Relaxed crystal structures

IrAs2 (P21/c), relaxed in PBE:
{"group": "P2_1/c", "cell": {"a": 6.134, "b": 6.143, "c": 6.239, "beta": 112.99}, "sites": [["Ir", "4e", 0.2275, 0.0001, 0.2077], ["As", "4e", 0.1615, 0.1296, 0.8154], ["As", "4e", 0.346, 0.6268, 0.1251]]}

BaI2 (Pnma), relaxed in PBE:
{"group": "Pnma", "cell": {"a": 8.97, "b": 5.429, "c": 10.84}, "sites": [["Ba", "4c", 0.2436, 0.25, 0.1093], ["I", "4c", 0.0181, 0.25, 0.837], ["I", "4c", 0.1415, 0.25, 0.4234]]}

BiOI (P4/nmm), relaxed in PBE:
{"group": "P4/nmm", "origin": 2, "cell": {"a": 4.032, "c": 10.376}, "sites": [["Bi", "2c", 0.25, 0.25, 0.1192], ["O", "2a", 0.75, 0.25, 0], ["I", "2c", 0.25, 0.25, 0.7]]}

LaAuO (P4/nmm), relaxed in PBE:
{"group": "P4/nmm", "origin": 2, "cell": {"a": 4.07, "c": 7.608}, "sites": [["La", "2c", 0.25, 0.25, 0.1619], ["Au", "2c", 0.25, 0.25, 0.5841], ["O", "2a", 0.75, 0.25, 0]]}

BaAuF (P21/m), relaxed in PBE:
{"group": "P2_1/m", "cell": {"a": 4.351, "b": 4.534, "c": 7.891, "beta": 101.02}, "sites": [["Ba", "2e", 0.1791, 0.25, 0.3073], ["Au", "2e", 0.3788, 0.25, 0.903], ["F", "2e", 0.7478, 0.25, 0.5026]]}

BaAuF (P4/nmm), relaxed in PBE:
{"group": "P4/nmm", "origin": 2, "cell": {"a": 4.301, "c": 8.177}, "sites": [["Ba", "2c", 0.25, 0.25, 0.1902], ["Au", "2c", 0.25, 0.25, 0.5956], ["F", "2a", 0.75, 0.25, 0]]}

ErSeI (Pmmn), relaxed in PBE:
{"group": "Pmmn", "origin": 2, "cell": {"a": 4.198, "b": 5.605, "c": 10.192}, "sites": [["Er", "2a", 0.25, 0.25, 0.1113], ["Se", "2b", 0.25, 0.75, 0.077], ["I", "2b", 0.25, 0.75, 0.6747]]}

LaTeBr (P21/c), relaxed in PBE:
{"group": "P2_1/c", "cell": {"a": 7.589, "b": 7.655, "c": 7.936, "beta": 102.24}, "sites": [["La", "4e", 0.2972, 0.0562, 0.2034], ["Br", "4e", 0.0549, 0.319, 0.356], ["Te", "4e", 0.4259, 0.7551, 0.4853]]}

ErAuO (R-3m), relaxed in PBE:
{"group": "R-3m", "cell": {"a": 3.732, "c": 27.321}, "sites": [["Er", "6c", 0, 0, 0.2191], ["Au", "6c", 0, 0, 0.3685], ["O", "6c", 0, 0, 0.1351]]}

LaAuO (R-3m), relaxed in PBE:
{"group": "R-3m", "cell": {"a": 4.074, "c": 27.193}, "sites": [["La", "6c", 0, 0, 0.2228], ["Au", "6c", 0, 0, 0.3632], ["O", "6c", 0, 0, 0.1338]]}

LaSeI (P21/c), relaxed in PBE:
{"group": "P2_1/c", "cell": {"a": 7.602, "b": 7.64, "c": 7.448, "beta": 100.1}, "sites": [["La", "4e", 0.3256, 0.0347, 0.2097], ["I", "4e", 0.0865, 0.3864, 0.2849], ["Se", "4e", 0.4471, 0.759, 0.4912]]}

LaSeI (Pnma), relaxed in PBE:
{"group": "Pnma", "cell": {"a": 8.481, "b": 4.872, "c": 9.2}, "sites": [["La", "4c", 0.1997, 0.25, 0.1152], ["Se", "4c", 0.3494, 0.25, 0.4266], ["I", "4c", 0.4699, 0.25, 0.8384]]}

LaSeI (R-3m), relaxed in PBE:
{"group": "R-3m", "cell": {"a": 4.919, "c": 35.38}, "sites": [["La", "6c", 0, 0, 0.221], ["Se", "6c", 0, 0, 0.1355], ["I", "6c", 0, 0, 0.3911]]}
